Relaxed point defects in YSi3 (I4/mmm)

Each is one defect in a periodic cell, named by the atoms that it adds and removes. Nearby atoms may have rearranged, and its site needn't be the most stable one. Unless it was free, the lattice is the bulk crystal's, which may come from another functional.

One interstitial Ne atom (NeSi48Y16), relaxed in r2SCAN with the lattice free:
65
Lattice="-7.2829 7.2829 0.0068 -7.2791 -0.0064 -10.8066 -14.5607 -14.5812 -21.62" pbc="T T T"
Y -21.974 -10.932 -29.659
Y -25.491 -7.313 -29.699
Si -23.212 -8.596 -28.145
Si -18.216 -13.288 -27.024
Si -20.604 -10.89 -27.029
Si -20.47 -8.64 -25.778
Si -23.233 -5.877 -25.836
Si -23.252 -8.649 -25.724
Y -18.228 -10.882 -25.167
Y -18.19 -7.316 -24.302
Y -21.914 -3.613 -24.332
Y -21.877 -7.233 -23.504
Si -19.757 -5.161 -22.951
Si -19.628 -9.482 -22.874
Si -16.876 -12.234 -22.818
Si -16.841 -9.552 -22.792
Si -14.587 -12.126 -21.607
Si -14.653 -9.656 -21.64
Si -16.961 -7.26 -21.601
Si -19.473 -7.248 -21.623
Si -16.974 -9.563 -20.397
Si -19.685 -5.063 -20.328
Si -16.727 -5.098 -20.288
Y -14.59 -7.235 -19.772
Ne -19.697 -2.127 -19.758
Y -18.145 -3.679 -18.074
Si -15.92 -5.904 -17.433
Si -15.914 -1.31 -17.439
Si -13.324 -8.501 -17.339
Si -13.235 -5.892 -17.338
Si -10.941 -8.499 -16.223
Si -15.826 -3.605 -16.21
Si -13.326 -3.599 -16.16
Si -10.937 -5.992 -16.144
Si -15.951 -1.344 -15.036
Si -13.199 -1.34 -14.97
Si -15.958 1.419 -14.952
Si -13.182 -5.851 -14.917
Y -10.935 -3.604 -14.223
Y -14.589 0.05 -12.689
Si -9.385 -2.061 -12.145
Si -9.478 -5.061 -12.046
Si -12.512 -2.027 -12.019
Si -12.277 2.306 -11.979
Si -11.031 -3.508 -10.89
Si -7.285 -4.857 -10.794
Si -7.297 -2.345 -10.817
Si -12.172 0.118 -10.827
Si -9.702 0.052 -10.794
Si -12.266 2.438 -9.584
Si -9.623 2.37 -9.607
Si -12.281 5.028 -9.622
Si -9.482 -2.133 -9.522
Y -7.27 0.016 -8.952
Y -7.239 -3.606 -8.086
Y -10.903 0.16 -8.039
Y -10.947 3.693 -7.17
Si -5.933 -1.321 -6.569
Si -8.64 1.387 -6.551
Si -5.95 1.381 -6.632
Si -3.661 -1.206 -5.353
Si -8.551 3.687 -5.331
Si -5.916 1.418 -4.229
Y -3.653 0.103 -2.719
Y -7.233 3.661 -2.682
